Relaxed crystal structures

Fe2O3 (C2/m), relaxed in r2SCAN+U:
{"group": "C2/m", "cell": {"a": 12.572, "b": 3.071, "c": 5.925, "beta": 104.12}, "sites": [["Fe", "4i", 0.0915, 0, 0.7938], ["Fe", "4i", 0.3421, 0, 0.6833], ["O", "4i", 0.1622, 0, 0.1065], ["O", "4i", 0.1734, 0, 0.566], ["O", "4i", 0.4986, 0, 0.2574]]}

Fe2O3 (I41/amd), relaxed in r2SCAN+U:
{"group": "I4_1/amd", "origin": 1, "cell": {"a": 6.045, "c": 24.169}, "sites": [["Fe", "16h", 0, 0.2583, 0.9532], ["Fe", "8e", 0, 0, 0.1729], ["Fe", "8e", 0, 0, 0.5755], ["O", "16h", 0, 0.2268, 0.0393], ["O", "16h", 0, 0.2777, 0.5418], ["O", "16h", 0, 0.2491, 0.873]]}

Fe5O8 (P43212), relaxed in r2SCAN+U:
{"group": "P4_32_12", "cell": {"a": 8.225, "c": 8.576}, "sites": [["Fe", "4a", 0.1187, 0.1187, 0], ["Fe", "8b", 0.0082, 0.7463, 0.8714], ["Fe", "8b", 0.1216, 0.3627, 0.7343], ["O", "8b", 0.1017, 0.3855, 0.5114], ["O", "8b", 0.1044, 0.8667, 0.5096], ["O", "8b", 0.1159, 0.3545, 0.9853], ["O", "8b", 0.1346, 0.15, 0.24]]}

Fe2O3 (C2/c), relaxed in r2SCAN+U:
{"group": "C2/c", "cell": {"a": 9.74, "b": 8.829, "c": 5.204, "beta": 98.68}, "sites": [["Fe", "4e", 0, 0.9079, 0.25], ["Fe", "4e", 0, 0.272, 0.25], ["Fe", "8f", 0.306, 0.0963, 0.2002], ["O", "8f", 0.1103, 0.0866, 0.1175], ["O", "8f", 0.3904, 0.2531, 0.3957], ["O", "8f", 0.369, 0.0864, 0.8718]]}

Fe5O7 (F-43m), relaxed in r2SCAN+U:
{"group": "F-43m", "cell": {"a": 8.566}, "sites": [["Fe", "4a", 0, 0, 0], ["Fe", "16e", 0.6167, 0.6167, 0.6167], ["O", "24f", 0.2373, 0, 0], ["O", "4d", 0.75, 0.75, 0.75]]}

Fe2O3 (C2/m), relaxed in r2SCAN+U:
{"group": "C2/m", "cell": {"a": 10.25, "b": 5.954, "c": 14.348, "beta": 90.66}, "sites": [["Fe", "4i", 0.3507, 0, 0.34], ["Fe", "4f", 0.25, 0.25, 0.5], ["Fe", "4i", 0.1679, 0, 0.1629], ["Fe", "8j", 0.4216, 0.255, 0.1609], ["Fe", "4i", -0.0008, 0, 0.3776], ["Fe", "4i", 0.3232, 0, 0.7082], ["Fe", "4i", 0.6675, 0, 0.0464], ["O", "4i", 0.0041, 0, 0.2428], ["O", "4i", 0.3196, 0, 0.5806], ["O", "4i", 0.6635, 0, 0.9124], ["O", "4i", 0.8361, 0, 0.094], ["O", "4i", 0.1782, 0, 0.4173], ["O", "4i", 0.503, 0, 0.7513], ["O", "8j", 0.0859, 0.249, 0.0946], ["O", "8j", 0.4062, 0.2511, 0.4149], ["O", "8j", 0.7386, 0.231, 0.7528]]}

Fe2O3 (C2/m), relaxed in HSE06:
{"group": "C2/m", "cell": {"a": 12.566, "b": 3.063, "c": 5.903, "beta": 104.15}, "sites": [["Fe", "4i", 0.0907, 0, 0.793], ["Fe", "4i", 0.3422, 0, 0.6837], ["O", "4i", 0.1605, 0, 0.106], ["O", "4i", 0.1739, 0, 0.5679], ["O", "4i", 0.4986, 0, 0.2586]]}

Fe2O3 (C2/m), relaxed in r2SCAN+U:
{"group": "I2/m", "cell": {"a": 7.316, "b": 3.329, "c": 9.909, "beta": 99.66}, "sites": [["Fe", "4i", 0.205, 0, 0.0181], ["Fe", "4i", 0.9427, 0, 0.3014], ["O", "4i", 1.0079, 0, 0.1283], ["O", "4i", 0.819, 0, 0.5783], ["O", "4i", 0.3454, 0, 0.8488]]}

Fe2O3 (Pnnm), relaxed in r2SCAN+U:
{"group": "Pnnm", "cell": {"a": 7.554, "b": 9.887, "c": 3.248}, "sites": [["Fe", "4g", 0.197, 0.0075, 0], ["Fe", "4g", 0.0065, 0.3146, 0], ["O", "4g", 0.9832, 0.1285, 0], ["O", "4g", 0.793, 0.4195, 0], ["O", "4g", 0.6149, 0.1385, 0]]}

Fe2O3 (C2/m), relaxed in HSE06:
{"group": "I2/m", "cell": {"a": 7.329, "b": 3.307, "c": 9.876, "beta": 99.04}, "sites": [["Fe", "4i", 0.2037, 0, 0.0175], ["Fe", "4i", 0.9464, 0, 0.3028], ["O", "4i", 0.0055, 0, 0.128], ["O", "4i", 0.8164, 0, 0.5791], ["O", "4i", 0.3495, 0, 0.8499]]}
